Relaxed structures from a DFT study of gaseous MoO2(NEtMe); name: (ethylmethylamido)dioxomolybdenum

They can include metastable forms and fragments. An ion may have rearranged or come apart. Learned potentials proposed many of the starting structures.

The neutral form of MoO2(NEtMe) (3 C, 8 H, 1 Mo, 1 N and 2 O atoms, doublet), relaxed in ωB97X-D3(BJ):
15
pbc="F F F"
Mo -1.49 0.954 0.967
O -3.052 1.414 0.515
O -1.131 0.9 2.617
C 1.476 -0.414 1.22
C 0.943 -0.488 -0.201
N -0.36 0.151 -0.37
C -0.845 0.071 -1.749
H 2.467 -0.889 1.273
H 0.81 -0.928 1.93
H 1.581 0.63 1.556
H 1.651 -0.003 -0.899
H 0.857 -1.543 -0.521
H -1.831 0.547 -1.842
H -0.143 0.581 -2.431
H -0.933 -0.983 -2.066

The cation of MoO2(NEtMe) (3 C, 8 H, 1 Mo, 1 N and 2 O atoms, charge +1, singlet), relaxed in ωB97X-D3(BJ):
15
pbc="F F F"
Mo -1.392 0.717 1.024
O -2.96 0.842 0.522
O -0.734 2.237 1.207
C 1.315 -0.258 1.338
C 1.006 0.023 -0.132
N -0.45 -0.099 -0.359
C -0.897 -0.61 -1.654
H 2.385 -0.115 1.552
H 1.053 -1.292 1.612
H 0.831 0.459 2.043
H 1.335 1.03 -0.44
H 1.514 -0.714 -0.772
H -1.992 -0.578 -1.713
H -0.463 0.007 -2.457
H -0.551 -1.649 -1.772

The anion of MoO2(NEtMe) (3 C, 8 H, 1 Mo, 1 N and 2 O atoms, charge -1, singlet), relaxed in ωB97X-D3(BJ):
15
pbc="F F F"
Mo -1.537 0.916 1.009
O -3.075 1.508 0.514
O -1.059 1.038 2.657
C 1.471 -0.445 1.206
C 0.944 -0.481 -0.222
N -0.372 0.103 -0.36
C -0.842 0.048 -1.732
H 2.474 -0.904 1.258
H 0.795 -0.985 1.887
H 1.532 0.59 1.577
H 1.657 0.049 -0.89
H 0.92 -1.535 -0.578
H -1.842 0.497 -1.814
H -0.162 0.599 -2.415
H -0.905 -0.998 -2.097

The neutral form of MoO(NEtMe) (3 C, 8 H, 1 Mo, 1 N and 1 O atoms, quartet), relaxed in ωB97X-D3(BJ):
14
pbc="F F F"
Mo 0.125 -1.607 1.522
O -1.326 -2.172 2.143
C -1.751 0.46 -0.313
C -0.268 0.642 -0.6
N 0.542 -0.251 0.204
C 1.977 -0.131 -0.006
H -2.07 -0.572 -0.53
H -2.353 1.143 -0.932
H -1.976 0.666 0.745
H 0.033 1.689 -0.399
H -0.061 0.458 -1.672
H 2.26 -0.362 -1.049
H 2.345 0.881 0.243
H 2.523 -0.845 0.644

The cation of MoO(NEtMe) (3 C, 8 H, 1 Mo, 1 N and 1 O atoms, charge +1, triplet), relaxed in ωB97X-D3(BJ):
14
pbc="F F F"
Mo 0.175 -1.559 1.481
O -1.277 -2.061 2.041
C -1.768 0.443 -0.299
C -0.296 0.651 -0.61
N 0.543 -0.238 0.192
C 1.991 -0.148 0.011
H -2.085 -0.588 -0.526
H -2.383 1.119 -0.911
H -1.99 0.66 0.758
H 0.014 1.689 -0.401
H -0.08 0.453 -1.674
H 2.283 -0.398 -1.021
H 2.367 0.853 0.275
H 2.506 -0.877 0.683

The anion of MoO(NEtMe) (3 C, 8 H, 1 Mo, 1 N and 1 O atoms, charge -1, triplet), relaxed in ωB97X-D3(BJ):
14
pbc="F F F"
Mo 0.63 -1.449 1.621
O 1.939 -0.965 2.587
C 1.088 1.452 0.064
C -0.078 0.687 -0.551
N -0.304 -0.577 0.098
C -1.407 -1.318 -0.473
H 0.905 1.644 1.133
H 2.016 0.863 -0.002
H 1.24 2.417 -0.451
H -0.997 1.315 -0.5
H 0.118 0.531 -1.637
H -1.541 -2.279 0.054
H -1.241 -1.554 -1.547
H -2.368 -0.764 -0.395
